Relaxed surfaces of NbBO4 (I41/amd)

Miller indices refer to the conventional cell with roughly a = 6.2 Å, c = 5.5 Å. A slab's termination, or an adsorbate's site, needn't be the most stable one. Unless it was free, the lattice is the bulk crystal's, which may come from another functional.

A (100) slab (8 B, 8 Nb and 32 O atoms), relaxed in r2SCAN+rVV10:
48
Lattice="5.473 0 0 0 6.2206 0 0 0 26.3323" pbc="T T F"
O 0.403 1.555 7.422
O 5.07 4.665 7.422
O 3.793 0.473 8.353
B 4.806 1.555 8.387
O 3.793 2.638 8.353
O 1.68 3.583 8.353
B 0.667 4.665 8.387
O 1.68 5.748 8.353
Nb 1.974 1.555 8.53
Nb 3.499 4.665 8.53
O 0.212 1.555 9.636
O 5.261 4.665 9.636
O 2.442 1.555 10.49
O 3.031 4.665 10.49
O 4.367 0.442 11.615
Nb 0.671 1.555 11.613
B 3.417 1.555 11.613
O 4.367 2.668 11.615
O 1.106 3.552 11.615
B 2.056 4.665 11.613
Nb 4.802 4.665 11.613
O 1.106 5.779 11.615
O 2.464 1.555 12.716
O 3.009 4.665 12.716
O 0.272 1.555 13.616
O 5.201 4.665 13.616
O 3.843 0.442 14.717
Nb 2.066 1.555 14.72
B 4.793 1.555 14.719
O 3.843 2.668 14.717
O 1.63 3.552 14.717
B 0.68 4.665 14.719
Nb 3.407 4.665 14.72
O 1.63 5.779 14.717
O 0.294 1.555 15.842
O 5.179 4.665 15.842
O 2.524 1.555 16.696
O 2.949 4.665 16.696
Nb 0.762 1.555 17.802
Nb 4.711 4.665 17.802
B 3.403 1.555 17.946
B 2.07 4.665 17.946
O 4.416 0.473 17.979
O 4.416 2.638 17.979
O 1.057 3.583 17.979
O 1.057 5.748 17.979
O 2.334 1.555 18.91
O 3.139 4.665 18.91

A (100) slab (12 B, 12 Nb and 48 O atoms), relaxed in r2SCAN+rVV10 with the first 24 atoms held:
72
Lattice="5.473 0 0 0 6.2206 0 0 0 32.5529" pbc="T T F"
O 0.272 1.555 13.611
O 5.201 4.665 13.611
O 3.833 0.444 14.721
Nb 2.052 1.555 14.721
B 4.789 1.555 14.721
O 3.833 2.666 14.721
O 1.64 3.555 14.721
B 0.684 4.665 14.721
Nb 3.421 4.665 14.721
O 1.64 5.776 14.721
O 0.272 1.555 15.832
O 5.201 4.665 15.832
O 2.465 1.555 16.721
O 3.008 4.665 16.721
O 4.376 0.444 17.832
Nb 0.684 1.555 17.832
B 3.421 1.555 17.832
O 4.376 2.666 17.832
O 1.097 3.555 17.832
B 2.052 4.665 17.832
Nb 4.789 4.665 17.832
O 1.097 5.776 17.832
O 2.465 1.555 18.942
O 3.008 4.665 18.942
O 0.403 1.555 7.42
O 5.07 4.665 7.42
O 3.793 0.473 8.351
B 4.807 1.555 8.385
O 3.793 2.638 8.351
O 1.68 3.583 8.351
B 0.666 4.665 8.385
O 1.68 5.748 8.351
Nb 1.975 1.555 8.528
Nb 3.498 4.665 8.528
O 0.212 1.555 9.634
O 5.261 4.665 9.634
O 2.442 1.555 10.49
O 3.031 4.665 10.49
O 4.366 0.442 11.615
Nb 0.671 1.555 11.61
B 3.415 1.555 11.614
O 4.366 2.668 11.615
O 1.107 3.552 11.615
B 2.058 4.665 11.614
Nb 4.802 4.665 11.61
O 1.107 5.779 11.615
O 2.461 1.555 12.718
O 3.012 4.665 12.718
O 0.275 1.555 19.835
O 5.198 4.665 19.835
O 3.843 0.442 20.938
Nb 2.066 1.555 20.943
B 4.794 1.555 20.939
O 3.843 2.668 20.938
O 1.63 3.552 20.938
B 0.679 4.665 20.939
Nb 3.407 4.665 20.943
O 1.63 5.779 20.938
O 0.294 1.555 22.063
O 5.179 4.665 22.063
O 2.525 1.555 22.919
O 2.948 4.665 22.919
Nb 0.762 1.555 24.024
Nb 4.711 4.665 24.024
O 4.416 0.473 24.201
B 3.403 1.555 24.168
O 4.416 2.638 24.201
O 1.057 3.583 24.201
B 2.07 4.665 24.168
O 1.057 5.748 24.201
O 2.333 1.555 25.133
O 3.14 4.665 25.133
